Relaxed structures from a DFT study of interstitial H in a stack of amorphous SiO2 between Ru(0001) electrodes with 1.1 more O per nm²

They can include metastable forms and reference structures, such as a clean host or a free molecule. Learned potentials proposed many of the starting structures, and made any amorphous part.

A periodic cell (HO74Ru75Si36), relaxed in r2SCAN:
186
Lattice="9.7515 0 0 0.3751 9.7442 0 0.5397 -0.2174 29.5115" pbc="T T T"
Ru 2.259 1.183 0.004
Ru 7.536 2.483 0.044
Ru 0.386 3.144 0.005
Ru 3.071 3.791 0.028
Ru 5.689 4.426 0.043
Ru 8.314 5.045 -0.001
Ru 1.229 5.735 0.037
Ru 3.768 6.315 0.01
Ru 4.567 8.908 0.043
Ru 9.432 0.482 0.054
Ru 6.442 6.984 0.052
Ru 9.067 7.673 0.058
Ru 1.927 8.35 0.079
Ru 7.193 9.592 0.056
Ru 1.173 0.103 2.1
Ru 3.795 0.739 2.065
Ru 6.423 1.393 2.059
Ru 9.06 2.032 2.088
Ru 1.924 2.692 2.05
Ru 4.549 3.331 2.066
Ru 7.176 3.988 2.08
Ru 9.805 4.63 2.084
Ru 2.681 5.28 2.109
Ru 5.306 5.936 2.075
Ru 7.919 6.585 2.083
Ru 0.77 7.213 2.122
Ru 3.446 7.871 2.11
Ru 6.063 8.528 2.101
Ru 8.691 9.179 2.099
Ru 9.432 0.533 4.232
Ru 2.319 1.185 4.227
Ru 4.94 1.821 4.221
Ru 7.557 2.471 4.235
Ru 0.437 3.123 4.24
Ru 3.061 3.765 4.233
Ru 5.688 4.42 4.233
Ru 8.317 5.069 4.231
Ru 1.185 5.709 4.234
Ru 3.82 6.367 4.235
Ru 6.437 7.012 4.246
Ru 9.065 7.668 4.249
Ru 1.934 8.315 4.23
Ru 4.564 8.975 4.23
Ru 7.183 9.624 4.237
Ru 1.186 0.088 6.367
Ru 3.809 0.738 6.37
Ru 6.431 1.39 6.4
Ru 9.064 2.039 6.373
Ru 1.932 2.687 6.377
Ru 4.563 3.336 6.383
Ru 7.182 3.989 6.374
Ru 9.805 4.636 6.382
Ru 2.684 5.288 6.388
Ru 5.302 5.931 6.381
Ru 7.941 6.567 6.367
Ru 0.824 7.237 6.369
Ru 3.433 7.891 6.372
Ru 6.049 8.534 6.37
Ru 8.694 9.19 6.365
Ru 9.454 0.554 8.423
Ru 2.314 1.182 8.438
Ru 4.93 1.836 8.433
Ru 7.548 2.449 8.428
Ru 0.469 3.107 8.432
Ru 3.05 3.775 8.435
Ru 5.655 4.392 8.432
Ru 1.237 5.719 8.431
Ru 3.797 6.378 8.436
Ru 6.464 7.056 8.432
Ru 9.042 7.702 8.413
Ru 1.952 8.331 8.435
Ru 4.522 8.966 8.434
Ru 7.193 9.647 8.428
Ru 8.301 5.031 8.459
O 7.776 7.765 10.132
O 8.161 5.095 10.487
Si 8.106 6.54 11.141
O 9.559 6.855 11.892
O 6.938 6.601 12.304
O 5.625 8.914 12.664
O 2.787 0.542 12.803
O 4.329 6.577 13.031
Si 5.78 7.325 13.099
O 1.862 5.651 13.191
Si 0.714 6.811 13.18
Si 4.322 0.238 13.416
O 1.506 8.232 13.447
O 5.032 1.62 13.864
Si 3.343 5.616 13.879
Si 2.523 9.313 13.946
O 4.061 4.156 14.027
O 9.461 6.792 14.47
O 0.411 2.693 14.722
O 6.198 7.304 14.658
O 3.965 9.093 14.663
Si 4.444 2.807 14.824
O 7.963 4.447 14.754
O 1.238 0.369 15.224
H 0.318 0.067 15.284
O 3.032 2.191 15.357
O 3.022 6.165 15.379
Si 8.707 5.798 15.458
Si 9.027 3.514 15.557
Si 1.518 2.043 15.703
O 5.405 3.005 16.102
O 9.799 4.827 16.202
Si 6.311 7.241 16.245
O 7.752 6.539 16.506
O 8.549 2.493 16.744
O 6.355 8.738 16.829
O 5.107 6.387 16.925
Si 3.48 6.556 16.865
O 1.245 2.383 17.242
O 3.128 8.111 17.194
Si 5.64 2.737 17.702
O 6.333 1.295 17.976
O 2.689 5.706 18.007
Si 9.564 2.637 18.057
Si 6.238 9.523 18.238
O 6.612 3.843 18.327
O 4.196 2.836 18.417
O 4.33 -0.112 18.715
O 9.199 4.071 18.708
Si 3.419 8.682 18.695
O 2.161 9.575 19.086
O 9.618 1.544 19.231
Si 7.718 4.477 19.309
O 7.371 6.048 19.315
O 7.065 8.719 19.348
Si 2.834 6.01 19.626
O 3.715 7.393 19.651
Si 3.665 3.084 19.931
Si 1.219 1.025 20.014
O 2.263 2.273 20.109
O 3.475 4.666 20.21
Si 7.556 7.417 20.163
O 9.134 7.6 20.361
O 1.568 6.35 20.54
O 7.726 3.845 20.79
O 4.822 2.665 20.978
O 0.836 0.365 21.406
Si 10.062 6.822 21.432
O 6.81 7.224 21.579
O 9.384 5.483 22.028
Si 8.479 4.147 22.195
O 3.623 1.005 22.429
Si 4.669 2.239 22.535
O 10.258 7.885 22.629
O 9.384 2.89 22.681
Si 1.279 9.306 22.813
Si 6.7 7.872 23.068
O 7.754 9.133 23.094
O 6.007 1.628 23.183
O 5.215 8.476 23.209
O 7.32 4.373 23.273
O 2.704 8.72 23.258
O 4.126 3.481 23.42
Si 4.05 9.532 23.505
O 0.539 0.704 23.903
Si 6.942 0.635 24.061
Si 9.509 2.114 24.124
O 6.934 6.75 24.204
O 8.065 1.616 24.642
Si 7.045 5.185 24.647
O 3.773 0.549 24.915
Si 4.17 4.116 24.925
O 3.244 5.414 25.068
O 10.12 3.133 25.213
O 6.257 -0.183 25.253
O 5.686 4.571 25.265
O 8.231 4.946 25.692
O 3.591 2.979 25.95
Si 9.642 4.345 26.244
O 0.922 5.596 26.155
Si 3.789 1.423 26.276
O 2.702 7.682 26.284
Si 2.465 6.06 26.358
Si 6.315 9.545 26.842
O 5.248 1.306 27.038
O 2.694 0.597 27.166
O 5.026 8.56 27.205
Si 3.314 8.655 27.478
O 7.677 9.227 27.563
O 9.493 3.75 27.734
O 3.023 5.463 27.764
Ru 5.449 1.637 29.504

A periodic cell (HO74Ru75Si36, net moment 0.2 μB), relaxed in r2SCAN:
186
Lattice="9.7515 0 0 0.3751 9.7442 0 0.5397 -0.2174 29.5115" pbc="T T T"
Ru 9.43 0.495 0.043
Ru 7.542 2.511 0.025
Ru 3.061 3.822 0.008
Ru 5.687 4.446 0.031
Ru 1.225 5.753 0.033
Ru 3.759 6.34 0.008
Ru 6.439 7.006 0.046
Ru 4.563 8.923 0.041
Ru 9.068 7.692 0.052
Ru 1.927 8.372 0.078
Ru 7.189 9.608 0.062
Ru 6.419 1.416 2.046
Ru 1.923 2.712 2.034
Ru 4.546 3.349 2.048
Ru 1.17 0.124 2.089
Ru 3.794 0.761 2.051
Ru 9.057 2.052 2.076
Ru 7.172 4.008 2.07
Ru 9.8 4.648 2.076
Ru 2.678 5.296 2.099
Ru 5.307 5.953 2.065
Ru 7.917 6.606 2.08
Ru 0.766 7.232 2.114
Ru 3.441 7.892 2.103
Ru 6.063 8.547 2.097
Ru 8.689 9.2 2.093
Ru 9.431 0.554 4.222
Ru 2.32 1.205 4.215
Ru 4.938 1.841 4.209
Ru 7.555 2.488 4.225
Ru 0.436 3.141 4.228
Ru 3.061 3.783 4.22
Ru 5.683 4.437 4.223
Ru 8.315 5.087 4.22
Ru 1.183 5.729 4.224
Ru 3.819 6.387 4.224
Ru 6.432 7.031 4.239
Ru 9.063 7.687 4.243
Ru 1.931 8.336 4.222
Ru 4.562 8.997 4.221
Ru 7.181 9.645 4.232
Ru 1.185 0.107 6.361
Ru 3.809 0.759 6.371
Ru 6.429 1.41 6.397
Ru 9.06 2.06 6.368
Ru 1.929 2.708 6.369
Ru 4.559 3.35 6.383
Ru 7.181 4.006 6.369
Ru 9.805 4.654 6.371
Ru 2.684 5.306 6.385
Ru 5.295 5.947 6.367
Ru 7.939 6.582 6.359
Ru 0.827 7.254 6.359
Ru 3.431 7.908 6.371
Ru 6.046 8.556 6.369
Ru 8.692 9.212 6.362
Ru 9.454 0.574 8.413
Ru 2.308 1.204 8.426
Ru 4.927 1.858 8.427
Ru 7.552 2.471 8.423
Ru 0.46 3.132 8.423
Ru 3.05 3.791 8.424
Ru 5.656 4.412 8.427
Ru 8.295 5.066 8.446
Ru 1.227 5.739 8.426
Ru 3.798 6.394 8.424
Ru 6.463 7.086 8.414
Ru 9.039 7.727 8.399
Ru 1.942 8.35 8.425
Ru 4.518 8.987 8.431
Ru 7.201 9.642 8.437
O 7.727 7.838 10.031
O 8.08 5.238 10.379
Si 7.995 6.652 11.181
O 9.436 6.947 11.864
O 6.712 6.656 12.133
O 5.487 8.924 12.644
O 4.194 6.539 12.962
O 2.832 0.598 13.108
O 1.714 5.724 13.128
Si 5.592 7.366 13.086
Si 0.618 6.937 13.199
O 1.404 8.33 13.353
O 4.924 1.86 13.628
Si 4.408 0.218 13.762
Si 3.175 5.668 13.884
O 3.895 4.24 14.091
Si 2.44 9.317 14.115
O 9.315 6.825 14.425
O 8.082 4.364 14.641
O 6.168 7.161 14.576
O 0.595 2.718 14.727
O 3.844 8.725 14.675
Si 4.408 2.863 14.778
H 5.412 0.122 14.902
O 1.273 0.322 15.341
Si 8.668 5.744 15.409
O 2.787 6.228 15.366
O 3.141 2.179 15.518
Si 9.169 3.49 15.501
Si 1.595 1.862 15.709
O 5.466 3.079 16.021
O 9.809 4.867 16.181
Si 6.211 7.102 16.173
O 7.628 6.365 16.46
O 8.606 2.519 16.704
O 4.974 6.258 16.803
Si 3.366 6.553 16.823
O 6.267 8.555 16.852
O 1.297 2.337 17.254
O 3.135 8.098 17.256
Si 5.678 2.702 17.584
O 6.315 1.219 17.818
Si 9.623 2.601 18.002
O 2.611 5.71 18.012
Si 6.238 9.462 18.171
O 6.647 3.746 18.342
O 4.252 2.787 18.369
O 9.249 4.027 18.713
Si 3.459 8.639 18.739
O 4.749 9.585 18.788
O 9.644 1.528 19.227
O 2.2 9.496 19.21
Si 7.764 4.425 19.261
O 7.401 6.002 19.297
O 7.133 8.713 19.295
Si 2.846 5.973 19.61
O 3.749 7.333 19.69
Si 3.706 3.05 19.854
Si 1.239 1.02 19.994
O 2.319 2.236 20.106
Si 7.593 7.396 20.085
O 3.508 4.624 20.17
O 9.167 7.56 20.351
O 1.612 6.287 20.603
O 7.769 3.852 20.791
O 4.851 2.645 20.956
O 0.84 0.445 21.445
Si 10.095 6.809 21.428
O 6.835 7.241 21.527
O 9.396 5.509 22.106
Si 8.513 4.157 22.177
O 3.612 1.048 22.492
Si 4.686 2.259 22.497
O 10.282 7.902 22.618
O 9.424 2.912 22.712
Si 1.295 9.324 22.792
Si 6.726 7.873 22.998
O 7.774 9.139 23.094
O 5.996 1.636 23.21
O 5.251 8.499 23.213
O 7.35 4.34 23.287
O 2.718 8.731 23.28
O 4.166 3.508 23.409
Si 4.068 9.534 23.495
O 0.558 0.691 23.944
Si 6.959 0.642 24.037
Si 9.527 2.102 24.118
O 6.957 6.761 24.167
O 8.076 1.617 24.646
Si 7.071 5.202 24.61
Si 4.216 4.122 24.901
O 3.799 0.482 24.968
O 3.252 5.394 25.101
O 6.295 -0.163 25.271
O 10.117 3.105 25.264
O 5.71 4.613 25.277
O 8.238 4.977 25.708
O 3.653 2.978 25.951
Si 9.623 4.326 26.243
Si 3.82 1.421 26.263
O 0.938 5.557 26.253
O 2.708 7.657 26.329
Si 2.481 6.029 26.375
Si 6.336 9.543 26.828
O 5.261 1.293 27.096
O 2.725 0.614 27.204
O 5.046 8.558 27.248
Si 3.333 8.667 27.464
O 7.673 9.194 27.599
O 9.441 3.739 27.763
O 3.056 5.451 27.806
Ru 2.796 0.977 29.501
Ru 5.441 1.648 29.479
Ru 0.913 2.948 29.503
Ru 8.848 4.846 29.503

A periodic cell (HO74Ru75Si36, net moment 1 μB), relaxed in r2SCAN:
186
Lattice="9.7515 0 0 0.3751 9.7442 0 0.5397 -0.2174 29.5115" pbc="T T T"
Ru 9.456 0.486 0.038
Ru 7.567 2.497 0.022
Ru 3.092 3.805 0.009
Ru 5.713 4.435 0.026
Ru 1.252 5.742 0.027
Ru 3.787 6.326 -0.002
Ru 6.467 6.994 0.038
Ru 9.093 7.68 0.045
Ru 4.59 8.913 0.033
Ru 7.216 9.598 0.047
Ru 1.952 8.358 0.074
Ru 3.822 0.748 2.048
Ru 6.448 1.402 2.04
Ru 1.95 2.701 2.033
Ru 4.575 3.339 2.046
Ru 1.197 0.112 2.086
Ru 9.085 2.04 2.072
Ru 7.201 3.996 2.065
Ru 9.829 4.636 2.071
Ru 2.707 5.286 2.094
Ru 5.333 5.942 2.059
Ru 7.945 6.594 2.072
Ru 0.794 7.22 2.11
Ru 3.471 7.879 2.098
Ru 6.091 8.536 2.087
Ru 8.716 9.187 2.085
Ru 9.459 0.542 4.216
Ru 2.348 1.192 4.21
Ru 4.968 1.829 4.204
Ru 7.584 2.477 4.219
Ru 0.465 3.13 4.223
Ru 3.089 3.772 4.215
Ru 5.713 4.426 4.218
Ru 8.344 5.076 4.215
Ru 1.211 5.717 4.219
Ru 3.848 6.374 4.219
Ru 6.463 7.019 4.232
Ru 9.091 7.675 4.236
Ru 1.96 8.323 4.215
Ru 4.592 8.984 4.214
Ru 7.21 9.632 4.223
Ru 1.215 0.095 6.352
Ru 3.838 0.746 6.359
Ru 6.459 1.397 6.387
Ru 9.091 2.047 6.36
Ru 1.959 2.695 6.361
Ru 4.59 3.341 6.372
Ru 7.211 3.995 6.361
Ru 9.834 4.642 6.367
Ru 2.714 5.294 6.375
Ru 5.328 5.937 6.364
Ru 7.97 6.572 6.353
Ru 0.856 7.243 6.352
Ru 3.461 7.897 6.36
Ru 6.077 8.543 6.359
Ru 8.722 9.198 6.352
Ru 9.483 0.562 8.406
Ru 2.341 1.19 8.42
Ru 4.958 1.845 8.417
Ru 7.579 2.457 8.414
Ru 0.494 3.117 8.416
Ru 3.079 3.779 8.418
Ru 5.686 4.398 8.418
Ru 8.323 5.047 8.444
Ru 1.262 5.727 8.418
Ru 3.826 6.384 8.418
Ru 6.495 7.071 8.413
Ru 9.07 7.712 8.393
Ru 1.978 8.338 8.418
Ru 4.549 8.974 8.418
Ru 7.228 9.642 8.422
O 7.796 7.809 10.068
O 8.097 5.178 10.416
Si 8.078 6.605 11.158
O 9.533 6.861 11.865
O 6.85 6.681 12.215
O 5.503 8.934 12.63
O 2.678 0.566 12.872
O 4.286 6.542 12.99
Si 5.689 7.361 13.082
O 1.815 5.637 13.151
Si 0.696 6.834 13.187
O 1.511 8.214 13.393
Si 4.193 0.225 13.458
O 4.943 1.597 13.889
Si 3.291 5.595 13.861
O 4.027 4.148 13.995
Si 2.378 9.366 14.07
O 9.403 6.778 14.427
H 7.797 0.135 14.594
O 6.169 7.307 14.613
O 0.397 2.731 14.728
O 7.948 4.456 14.748
O 3.891 9.034 14.662
Si 4.364 2.803 14.841
O 1.182 0.37 15.246
O 2.972 2.277 15.438
O 2.968 6.154 15.354
Si 8.675 5.805 15.457
Si 9.02 3.522 15.56
Si 1.445 1.912 15.68
O 5.383 3.028 16.084
O 9.754 4.857 16.231
Si 6.264 7.245 16.207
O 7.707 6.565 16.483
O 8.48 2.534 16.751
Si 3.444 6.543 16.834
O 6.264 8.736 16.805
O 5.07 6.365 16.873
O 1.178 2.321 17.237
O 3.111 8.09 17.199
Si 5.613 2.741 17.672
O 6.287 1.291 17.962
Si 9.527 2.598 18.035
O 2.67 5.688 17.99
Si 6.188 9.522 18.209
O 4.168 2.834 18.4
O 6.567 3.838 18.352
O 4.294 -0.122 18.741
O 9.181 4.029 18.736
Si 3.39 8.661 18.691
O 2.123 9.527 19.116
O 9.568 1.524 19.247
Si 7.706 4.456 19.297
O 7.384 6.035 19.314
O 7.032 8.708 19.311
Si 2.803 5.994 19.6
O 3.689 7.37 19.657
Si 3.626 3.072 19.898
Si 1.181 1.009 19.989
O 2.243 2.242 20.105
Si 7.534 7.42 20.126
O 3.421 4.647 20.213
O 9.101 7.636 20.381
O 1.528 6.34 20.515
O 7.691 3.856 20.805
O 4.788 2.663 20.965
O 0.825 0.384 21.419
Si 10.044 6.835 21.414
O 6.777 7.234 21.552
O 9.358 5.509 22.045
Si 8.474 4.161 22.18
O 3.592 1.034 22.475
Si 4.656 2.254 22.512
O 10.267 7.884 22.629
O 9.396 2.913 22.68
Si 1.275 9.311 22.802
Si 6.692 7.874 23.031
O 7.748 9.135 23.084
O 5.987 1.632 23.175
O 5.216 8.496 23.227
O 7.336 4.357 23.3
O 2.695 8.73 23.292
O 4.144 3.497 23.425
Si 4.042 9.54 23.511
O 0.534 0.706 23.914
Si 6.94 0.645 24.029
Si 9.506 2.118 24.102
O 6.934 6.763 24.189
O 8.057 1.628 24.623
Si 7.055 5.204 24.639
Si 4.194 4.125 24.918
O 3.782 0.524 24.953
O 3.248 5.41 25.082
O 10.104 3.129 25.225
O 6.275 -0.158 25.255
O 5.696 4.6 25.285
O 8.231 4.98 25.715
O 3.624 2.989 25.964
Si 9.63 4.341 26.238
O 0.933 5.579 26.21
Si 3.81 1.432 26.277
O 2.71 7.676 26.305
Si 2.476 6.05 26.363
Si 5.96 -0.192 26.825
O 5.263 1.306 27.073
O 2.721 0.611 27.199
O 5.048 8.564 27.223
Si 3.337 8.663 27.466
O 7.685 9.216 27.571
O 9.476 3.739 27.743
O 3.053 5.465 27.779
Ru 2.822 0.969 29.502
Ru 5.469 1.64 29.481
Ru 0.945 2.936 29.499
Ru 8.876 4.835 29.498

A periodic cell (HO74Ru75Si36), relaxed in r2SCAN:
186
Lattice="9.7515 0 0 0.3751 9.7442 0 0.5397 -0.2174 29.5115" pbc="T T T"
Ru 9.443 0.483 0.045
Ru 7.549 2.486 0.033
Ru 3.081 3.794 0.018
Ru 5.7 4.429 0.033
Ru 1.239 5.737 0.029
Ru 3.778 6.318 0.001
Ru 6.453 6.987 0.043
Ru 9.078 7.675 0.048
Ru 4.577 8.91 0.035
Ru 7.203 9.594 0.047
Ru 1.938 8.351 0.074
Ru 6.434 1.396 2.048
Ru 1.936 2.695 2.041
Ru 1.183 0.106 2.092
Ru 3.807 0.742 2.055
Ru 9.071 2.035 2.079
Ru 4.561 3.334 2.055
Ru 7.188 3.99 2.07
Ru 9.816 4.632 2.076
Ru 2.693 5.283 2.099
Ru 5.317 5.938 2.065
Ru 7.93 6.588 2.074
Ru 0.78 7.215 2.114
Ru 3.458 7.873 2.102
Ru 6.075 8.531 2.091
Ru 8.702 9.182 2.089
Ru 9.444 0.537 4.221
Ru 2.332 1.188 4.217
Ru 4.952 1.824 4.211
Ru 7.569 2.474 4.225
Ru 0.449 3.126 4.231
Ru 3.073 3.768 4.224
Ru 5.699 4.422 4.223
Ru 8.329 5.072 4.221
Ru 1.197 5.712 4.225
Ru 3.832 6.37 4.225
Ru 6.448 7.015 4.236
Ru 9.076 7.671 4.239
Ru 1.946 8.318 4.22
Ru 4.575 8.979 4.219
Ru 7.195 9.628 4.226
Ru 1.199 0.092 6.356
Ru 3.821 0.742 6.361
Ru 6.444 1.394 6.39
Ru 9.075 2.043 6.364
Ru 1.944 2.691 6.367
Ru 4.575 3.339 6.373
Ru 7.194 3.993 6.365
Ru 9.816 4.639 6.373
Ru 2.696 5.292 6.379
Ru 5.314 5.934 6.371
Ru 7.953 6.57 6.355
Ru 0.837 7.24 6.357
Ru 3.445 7.895 6.362
Ru 6.062 8.539 6.358
Ru 8.706 9.195 6.353
Ru 9.467 0.559 8.411
Ru 2.327 1.185 8.428
Ru 4.942 1.84 8.423
Ru 7.562 2.454 8.418
Ru 0.48 3.112 8.422
Ru 3.064 3.779 8.425
Ru 5.667 4.398 8.422
Ru 1.248 5.723 8.42
Ru 3.81 6.381 8.426
Ru 6.472 7.059 8.416
Ru 9.057 7.708 8.394
Ru 1.965 8.334 8.424
Ru 4.535 8.97 8.422
Ru 7.207 9.649 8.418
Ru 8.316 5.038 8.453
O 7.784 7.816 10.113
O 8.203 5.137 10.494
Si 8.114 6.591 11.111
O 9.6 6.935 11.848
O 6.978 6.658 12.3
O 5.581 8.929 12.644
O 2.689 0.456 12.908
O 4.367 6.582 13.036
O 1.924 5.709 13.133
Si 5.801 7.357 13.095
Si 0.666 6.695 13.158
Si 4.264 0.206 13.44
O 1.304 8.28 13.771
O 4.944 1.606 13.872
Si 3.392 5.619 13.886
O 4.098 4.168 14.021
Si 2.5 9.426 14.232
O 9.384 6.652 14.399
H 10.307 8.522 14.355
O 6.234 7.357 14.647
O 3.998 9.052 14.731
O 0.383 2.681 14.764
O 7.897 4.378 14.809
Si 4.404 2.807 14.852
O 1.255 0.391 15.38
O 2.98 2.312 15.413
O 2.993 6.169 15.363
Si 8.636 5.726 15.482
Si 8.995 3.457 15.603
Si 1.473 1.976 15.757
O 5.404 2.981 16.107
O 9.746 4.806 16.231
Si 6.297 7.266 16.241
O 7.733 6.552 16.502
O 8.504 2.475 16.807
O 5.091 6.384 16.875
Si 3.464 6.546 16.858
O 6.335 8.744 16.856
O 3.104 8.094 17.193
O 1.212 2.408 17.291
Si 5.621 2.735 17.712
O 6.306 1.296 18.02
O 2.688 5.683 17.995
Si 9.541 2.624 18.098
O 6.578 3.855 18.341
Si 6.205 9.527 18.266
O 4.171 2.84 18.417
O 4.288 -0.112 18.715
Si 3.386 8.672 18.694
O 9.171 4.061 18.75
O 2.123 9.549 19.097
O 9.587 1.537 19.282
Si 7.689 4.473 19.327
O 7.353 6.049 19.326
O 7.008 8.714 19.387
Si 2.812 5.997 19.616
O 3.7 7.376 19.64
Si 3.639 3.073 19.93
Si 1.198 1.006 20.026
O 2.252 2.245 20.122
O 3.432 4.653 20.22
Si 7.526 7.412 20.183
O 9.101 7.615 20.383
O 1.536 6.359 20.508
O 7.676 3.849 20.813
O 4.803 2.663 20.976
O 0.837 0.346 21.425
Si 10.045 6.82 21.427
O 6.791 7.198 21.603
O 9.376 5.474 22.018
Si 8.467 4.143 22.198
O 3.615 0.999 22.439
Si 4.663 2.233 22.53
O 10.261 7.865 22.639
O 9.375 2.883 22.675
Si 1.274 9.29 22.828
Si 6.691 7.861 23.083
O 7.75 9.12 23.099
O 6.006 1.619 23.166
O 5.209 8.472 23.226
O 7.329 4.371 23.3
O 2.698 8.713 23.288
O 4.134 3.472 23.428
Si 4.044 9.529 23.516
O 0.528 0.694 23.914
Si 6.938 0.632 24.052
Si 9.501 2.108 24.119
O 6.927 6.75 24.231
O 8.056 1.615 24.638
Si 7.046 5.185 24.667
O 3.775 0.552 24.924
Si 4.174 4.112 24.929
O 3.25 5.412 25.064
O 10.112 3.131 25.208
O 6.253 -0.177 25.251
O 5.687 4.564 25.284
O 8.23 4.95 25.718
O 3.589 2.983 25.961
Si 9.645 4.34 26.244
O 0.928 5.588 26.159
Si 3.791 1.427 26.282
O 2.706 7.68 26.282
Si 2.471 6.057 26.354
Si 5.944 -0.197 26.837
O 5.251 1.308 27.046
O 2.698 0.598 27.174
O 5.031 8.561 27.205
Si 3.319 8.653 27.473
O 7.681 9.226 27.557
O 9.505 3.738 27.735
O 3.033 5.464 27.761
Ru 2.809 0.967 29.508
Ru 5.458 1.639 29.493
Ru 0.936 2.928 29.508
Ru 8.865 4.83 29.503

A periodic cell (HO74Ru75Si36, net moment 1 μB), relaxed in r2SCAN:
186
Lattice="9.7515 0 0 0.3751 9.7442 0 0.5397 -0.2174 29.5115" pbc="T T T"
Ru 9.425 0.486 0.035
Ru 7.534 2.496 0.022
Ru 3.06 3.806 0.005
Ru 5.682 4.435 0.024
Ru 1.221 5.743 0.022
Ru 6.435 6.994 0.036
Ru 9.062 7.681 0.042
Ru 4.561 8.914 0.03
Ru 7.186 9.598 0.049
Ru 1.923 8.36 0.067
Ru 3.789 0.749 2.045
Ru 6.415 1.403 2.04
Ru 1.918 2.701 2.029
Ru 4.542 3.339 2.043
Ru 1.166 0.112 2.081
Ru 9.053 2.041 2.069
Ru 7.168 3.996 2.062
Ru 9.797 4.637 2.067
Ru 2.675 5.287 2.09
Ru 5.302 5.943 2.057
Ru 7.913 6.594 2.069
Ru 0.763 7.221 2.105
Ru 3.438 7.88 2.094
Ru 6.058 8.536 2.087
Ru 8.685 9.188 2.083
Ru 9.426 0.543 4.213
Ru 2.314 1.193 4.207
Ru 4.933 1.83 4.201
Ru 7.55 2.478 4.217
Ru 0.431 3.131 4.22
Ru 3.055 3.773 4.212
Ru 5.679 4.427 4.215
Ru 8.31 5.077 4.212
Ru 1.178 5.718 4.215
Ru 3.815 6.375 4.216
Ru 6.429 7.02 4.23
Ru 9.058 7.675 4.232
Ru 1.927 8.325 4.212
Ru 4.558 8.985 4.212
Ru 7.176 9.633 4.221
Ru 1.18 0.096 6.348
Ru 0.822 7.244 6.347
Ru 8.688 9.2 6.348
Ru 3.804 0.747 6.356
Ru 6.425 1.398 6.384
Ru 9.056 2.048 6.357
Ru 1.925 2.696 6.358
Ru 4.555 3.342 6.369
Ru 7.176 3.996 6.358
Ru 9.799 4.643 6.363
Ru 2.679 5.295 6.372
Ru 5.294 5.939 6.363
Ru 7.935 6.573 6.35
Ru 3.426 7.898 6.357
Ru 6.043 8.543 6.357
Ru 9.447 0.564 8.403
Ru 2.306 1.191 8.417
Ru 4.923 1.846 8.414
Ru 7.544 2.459 8.411
Ru 0.459 3.119 8.413
Ru 3.044 3.781 8.414
Ru 5.65 4.4 8.416
Ru 8.292 5.048 8.44
Ru 1.227 5.728 8.414
Ru 3.791 6.385 8.415
Ru 6.464 7.071 8.415
Ru 9.037 7.714 8.387
Ru 1.944 8.34 8.414
Ru 4.515 8.975 8.416
Ru 7.194 9.645 8.419
O 7.789 7.8 10.07
O 8.12 5.173 10.416
Si 8.094 6.599 11.158
O 9.55 6.864 11.864
O 6.87 6.668 12.219
O 5.535 8.93 12.631
O 2.71 0.564 12.864
O 4.307 6.542 12.993
Si 5.713 7.355 13.085
O 1.836 5.637 13.15
Si 0.718 6.837 13.184
O 1.537 8.216 13.385
Si 4.223 0.223 13.455
O 4.972 1.597 13.885
Si 3.312 5.595 13.862
O 4.049 4.147 13.995
Si 2.405 9.366 14.062
O 9.431 6.784 14.428
H 7.807 0.167 14.63
O 6.195 7.3 14.614
O 0.433 2.737 14.726
O 7.981 4.459 14.745
O 3.917 9.033 14.658
Si 4.392 2.801 14.838
O 1.208 0.371 15.237
O 3.004 2.27 15.438
O 2.991 6.154 15.356
Si 8.703 5.808 15.456
Si 9.053 3.526 15.557
Si 1.476 1.911 15.677
O 5.412 3.028 16.08
O 9.784 4.862 16.23
Si 6.289 7.24 16.207
O 7.734 6.566 16.484
O 8.512 2.535 16.746
Si 3.47 6.542 16.835
O 6.282 8.734 16.802
O 5.096 6.358 16.872
O 1.209 2.318 17.234
O 3.145 8.091 17.2
Si 5.642 2.739 17.667
O 6.316 1.288 17.955
Si 9.557 2.596 18.031
O 2.695 5.689 17.991
Si 6.216 9.52 18.206
O 6.597 3.834 18.348
O 4.198 2.831 18.397
O 4.326 -0.125 18.749
O 9.211 4.027 18.733
Si 3.421 8.66 18.694
O 2.153 9.525 19.117
O 9.597 1.521 19.242
Si 7.735 4.452 19.294
O 7.412 6.031 19.312
O 7.069 8.705 19.3
Si 2.831 5.992 19.602
O 3.717 7.367 19.659
Si 3.654 3.07 19.895
Si 1.208 1.008 19.987
O 2.271 2.24 20.102
Si 7.564 7.418 20.121
O 3.451 4.645 20.21
O 9.131 7.629 20.377
O 1.557 6.335 20.522
O 7.718 3.851 20.801
O 4.815 2.661 20.963
O 0.846 0.384 21.416
Si 10.069 6.83 21.415
O 6.802 7.238 21.546
O 9.379 5.506 22.046
Si 8.495 4.157 22.179
O 3.614 1.031 22.469
Si 4.676 2.253 22.51
O 10.285 7.883 22.628
O 9.414 2.909 22.682
Si 1.294 9.31 22.799
Si 6.712 7.874 23.027
O 7.767 9.135 23.088
O 6.006 1.632 23.178
O 5.236 8.494 23.223
O 7.351 4.353 23.294
O 2.715 8.727 23.284
O 4.157 3.495 23.42
Si 4.061 9.538 23.506
O 0.554 0.703 23.913
Si 6.956 0.644 24.034
Si 9.524 2.113 24.104
O 6.952 6.759 24.181
O 8.075 1.623 24.627
Si 7.066 5.201 24.631
O 3.793 0.522 24.948
Si 4.203 4.124 24.913
O 3.254 5.408 25.08
O 10.119 3.126 25.227
O 6.282 -0.156 25.257
O 5.705 4.602 25.277
O 8.238 4.974 25.71
O 3.632 2.988 25.958
Si 9.636 4.338 26.235
O 0.936 5.579 26.203
Si 3.811 1.43 26.272
O 2.709 7.674 26.3
Si 2.478 6.048 26.359
Si 5.956 -0.196 26.825
O 5.259 1.302 27.076
O 2.714 0.612 27.188
O 5.04 8.564 27.22
Si 3.328 8.665 27.462
O 7.678 9.208 27.575
O 9.472 3.742 27.741
O 3.044 5.463 27.779
Ru 2.791 0.97 29.496
Ru 5.439 1.64 29.478
Ru 0.913 2.937 29.496
Ru 8.846 4.835 29.493
Ru 4.297 6.11 29.508
